Relaxed surfaces of Zr5NiSb9 (P4/n)

Miller indices refer to the conventional cell with roughly a = 8.9 Å, c = 8.9 Å. A slab's termination, or an adsorbate's site, needn't be the most stable one. Unless it was free, the lattice is the bulk crystal's, which may come from another functional.

A (001) slab (2 Ni, 18 Sb and 10 Zr atoms), relaxed in RPBE:
30
Lattice="8.9661 0 0 0 8.9661 0 0 0 21.94" pbc="T T F"
Sb 2.242 2.242 7.601
Sb 7.574 0.471 7.683
Sb 5.875 4.012 7.683
Sb 0.471 5.875 7.683
Sb 4.012 7.574 7.683
Zr 4.88 1.294 8.621
Zr 8.569 3.189 8.621
Zr 3.189 4.88 8.621
Zr 1.294 8.569 8.621
Zr 6.725 6.725 8.737
Sb 3.009 0.224 10.96
Sb 0.224 1.474 10.96
Ni 6.725 2.242 10.97
Sb 4.26 3.009 10.96
Sb 1.474 4.26 10.96
Sb 7.492 4.707 10.98
Sb 4.707 5.957 10.98
Ni 2.242 6.725 10.97
Sb 8.743 7.492 10.98
Sb 5.957 8.743 10.98
Zr 2.242 2.242 13.203
Zr 7.672 0.397 13.319
Zr 5.777 4.086 13.319
Zr 0.397 5.777 13.319
Zr 4.086 7.672 13.319
Sb 4.954 1.392 14.257
Sb 8.495 3.091 14.257
Sb 3.091 4.954 14.257
Sb 6.725 6.725 14.339
Sb 1.392 8.495 14.257

A (001) slab with N added as an adsorbate (1 N, 2 Ni, 18 Sb and 10 Zr atoms), relaxed in RPBE with the first 20 atoms held:
31
Lattice="8.9661 0 0 0 8.9661 0 0 0 21.94" pbc="T T F"
Sb 7.574 0.471 6.433
Sb 2.242 2.242 6.351
Sb 5.875 4.012 6.433
Sb 0.471 5.875 6.433
Sb 4.012 7.574 6.433
Zr 4.88 1.294 7.371
Zr 8.569 3.189 7.371
Zr 3.189 4.88 7.371
Zr 1.294 8.569 7.371
Zr 6.725 6.725 7.487
Sb 3.009 0.224 9.71
Sb 0.224 1.474 9.71
Ni 6.725 2.242 9.72
Sb 4.26 3.009 9.71
Sb 1.474 4.26 9.71
Sb 7.492 4.707 9.73
Sb 4.707 5.957 9.73
Ni 2.242 6.725 9.72
Sb 8.743 7.492 9.73
Sb 5.957 8.743 9.73
Zr 2.224 2.345 11.925
Zr 5.756 4.06 12.041
Zr 7.528 0.483 12.086
Zr 0.488 5.701 12.059
N 2.308 6.663 12.062
Zr 4.112 7.648 12.05
Sb 4.854 1.421 13.043
Sb 6.796 6.73 13.028
Sb 8.455 3.172 13.251
Sb 3.12 4.956 13.338
Sb 0.832 0.772 13.975

A (001) slab with N added as an adsorbate (1 N, 2 Ni, 18 Sb and 10 Zr atoms), relaxed in RPBE with the first 20 atoms held:
31
Lattice="8.9661 0 0 0 8.9661 0 0 0 21.94" pbc="T T F"
Sb 7.574 0.471 6.433
Sb 2.242 2.242 6.351
Sb 5.875 4.012 6.433
Sb 0.471 5.875 6.433
Sb 4.012 7.574 6.433
Zr 4.88 1.294 7.371
Zr 8.569 3.189 7.371
Zr 3.189 4.88 7.371
Zr 1.294 8.569 7.371
Zr 6.725 6.725 7.487
Sb 3.009 0.224 9.71
Sb 0.224 1.474 9.71
Ni 6.725 2.242 9.72
Sb 4.26 3.009 9.71
Sb 1.474 4.26 9.71
Sb 7.492 4.707 9.73
Sb 4.707 5.957 9.73
Ni 2.242 6.725 9.72
Sb 8.743 7.492 9.73
Sb 5.957 8.743 9.73
Zr 2.179 2.14 11.924
Zr 7.759 0.342 12.017
Zr 0.305 5.651 12.06
Zr 5.897 4.439 12.19
Zr 4.413 7.669 12.154
Sb 5.093 1.615 12.728
Sb 1.561 8.244 12.769
N 5.098 6.028 13.158
Sb 8.468 2.973 13.319
Sb 7.075 6.901 13.724
Sb 2.013 4.21 14.007

A (001) slab with N added as an adsorbate (1 N, 2 Ni, 18 Sb and 10 Zr atoms), relaxed in RPBE with the first 20 atoms held:
31
Lattice="8.9661 0 0 0 8.9661 0 0 0 21.94" pbc="T T F"
Sb 7.574 0.471 6.433
Sb 2.242 2.242 6.351
Sb 5.875 4.012 6.433
Sb 0.471 5.875 6.433
Sb 4.012 7.574 6.433
Zr 4.88 1.294 7.371
Zr 8.569 3.189 7.371
Zr 3.189 4.88 7.371
Zr 1.294 8.569 7.371
Zr 6.725 6.725 7.487
Sb 3.009 0.224 9.71
Sb 0.224 1.474 9.71
Ni 6.725 2.242 9.72
Sb 4.26 3.009 9.71
Sb 1.474 4.26 9.71
Sb 7.492 4.707 9.73
Sb 4.707 5.957 9.73
Ni 2.242 6.725 9.72
Sb 8.743 7.492 9.73
Sb 5.957 8.743 9.73
Zr 2.24 2.057 12.041
Zr 4.109 7.67 12.019
Zr 5.683 4.273 12.068
Zr 0.401 5.882 12.068
Zr 8.075 0.312 12.201
Sb 5.283 1.455 12.662
Sb 2.994 4.966 13.008
N 0.697 1.223 13.075
Sb 6.716 6.868 13.36
Sb 1.654 8.241 13.671
Sb 7.851 4.36 14.093

A (001) slab (2 Ni, 18 Sb and 10 Zr atoms), relaxed in RPBE with the first 20 atoms held:
30
Lattice="8.9661 0 0 0 8.9661 0 0 0 21.94" pbc="T T F"
Sb 7.574 0.471 6.433
Sb 2.242 2.242 6.351
Sb 5.875 4.012 6.433
Sb 0.471 5.875 6.433
Sb 4.012 7.574 6.433
Zr 4.88 1.294 7.371
Zr 8.569 3.189 7.371
Zr 3.189 4.88 7.371
Zr 1.294 8.569 7.371
Zr 6.725 6.725 7.487
Sb 3.009 0.224 9.71
Sb 0.224 1.474 9.71
Ni 6.725 2.242 9.72
Sb 4.26 3.009 9.71
Sb 1.474 4.26 9.71
Sb 7.492 4.707 9.73
Sb 4.707 5.957 9.73
Ni 2.242 6.725 9.72
Sb 8.743 7.492 9.73
Sb 5.957 8.743 9.73
Zr 2.248 2.375 11.937
Zr 0.376 5.645 12.012
Zr 4.259 7.685 12.041
Zr 7.548 0.486 12.068
Zr 5.746 4.065 12.052
Sb 4.883 1.414 13.026
Sb 3.063 5.158 12.967
Sb 6.815 6.726 13.055
Sb 8.472 3.153 13.292
Sb 0.894 0.68 13.911

A (001) slab with C added as an adsorbate (1 C, 2 Ni, 18 Sb and 10 Zr atoms), relaxed in RPBE with the first 20 atoms held:
31
Lattice="8.9661 0 0 0 8.9661 0 0 0 21.94" pbc="T T F"
Sb 7.574 0.471 6.433
Sb 2.242 2.242 6.351
Sb 5.875 4.012 6.433
Sb 0.471 5.875 6.433
Sb 4.012 7.574 6.433
Zr 4.88 1.294 7.371
Zr 8.569 3.189 7.371
Zr 3.189 4.88 7.371
Zr 1.294 8.569 7.371
Zr 6.725 6.725 7.487
Sb 3.009 0.224 9.71
Sb 0.224 1.474 9.71
Ni 6.725 2.242 9.72
Sb 4.26 3.009 9.71
Sb 1.474 4.26 9.71
Sb 7.492 4.707 9.73
Sb 4.707 5.957 9.73
Ni 2.242 6.725 9.72
Sb 8.743 7.492 9.73
Sb 5.957 8.743 9.73
Zr 2.198 2.287 11.956
Zr 4.054 7.684 12.049
Zr 7.64 0.447 12.07
Zr 5.805 4.054 12.063
Zr 0.409 5.826 12.103
Sb 4.866 1.378 13.036
Sb 3.134 5.004 12.965
C 8.498 7.634 12.983
Sb 8.49 3.143 13.084
Sb 1.443 8.597 13.512
Sb 6.592 6.701 13.575

A (001) slab with C added as an adsorbate (1 C, 2 Ni, 18 Sb and 10 Zr atoms), relaxed in RPBE with the first 20 atoms held:
31
Lattice="8.9661 0 0 0 8.9661 0 0 0 21.94" pbc="T T F"
Sb 7.574 0.471 6.433
Sb 2.242 2.242 6.351
Sb 5.875 4.012 6.433
Sb 0.471 5.875 6.433
Sb 4.012 7.574 6.433
Zr 4.88 1.294 7.371
Zr 8.569 3.189 7.371
Zr 3.189 4.88 7.371
Zr 1.294 8.569 7.371
Zr 6.725 6.725 7.487
Sb 3.009 0.224 9.71
Sb 0.224 1.474 9.71
Ni 6.725 2.242 9.72
Sb 4.26 3.009 9.71
Sb 1.474 4.26 9.71
Sb 7.492 4.707 9.73
Sb 4.707 5.957 9.73
Ni 2.242 6.725 9.72
Sb 8.743 7.492 9.73
Sb 5.957 8.743 9.73
Zr 2.242 2.241 11.91
C 6.725 2.242 11.853
Zr 7.758 0.31 12.042
Zr 5.691 4.173 12.042
Zr 0.336 5.775 12.069
Zr 4.147 7.674 12.069
Sb 2.995 4.961 12.998
Sb 1.488 8.488 12.999
Sb 5.017 1.438 13.218
Sb 8.432 3.045 13.218
Sb 6.725 6.725 13.172

A (001) slab (2 Ni, 18 Sb and 10 Zr atoms), relaxed in RPBE with the first 20 atoms held:
30
Lattice="8.9661 0 0 0 8.9661 0 0 0 21.94" pbc="T T F"
Sb 7.574 0.471 6.433
Sb 2.242 2.242 6.351
Sb 5.875 4.012 6.433
Sb 0.471 5.875 6.433
Sb 4.012 7.574 6.433
Zr 4.88 1.294 7.371
Zr 8.569 3.189 7.371
Zr 3.189 4.88 7.371
Zr 1.294 8.569 7.371
Zr 6.725 6.725 7.487
Sb 3.009 0.224 9.71
Sb 0.224 1.474 9.71
Ni 6.725 2.242 9.72
Sb 4.26 3.009 9.71
Sb 1.474 4.26 9.71
Sb 7.492 4.707 9.73
Sb 4.707 5.957 9.73
Ni 2.242 6.725 9.72
Sb 8.743 7.492 9.73
Sb 5.957 8.743 9.73
Zr 2.24 2.241 11.943
Zr 7.684 0.388 12.062
Zr 5.765 4.098 12.061
Zr 0.387 5.767 12.061
Zr 4.092 7.683 12.061
Sb 4.96 1.401 12.98
Sb 8.486 3.084 12.982
Sb 3.081 4.959 12.984
Sb 1.399 8.491 12.992
Sb 6.723 6.725 13.066
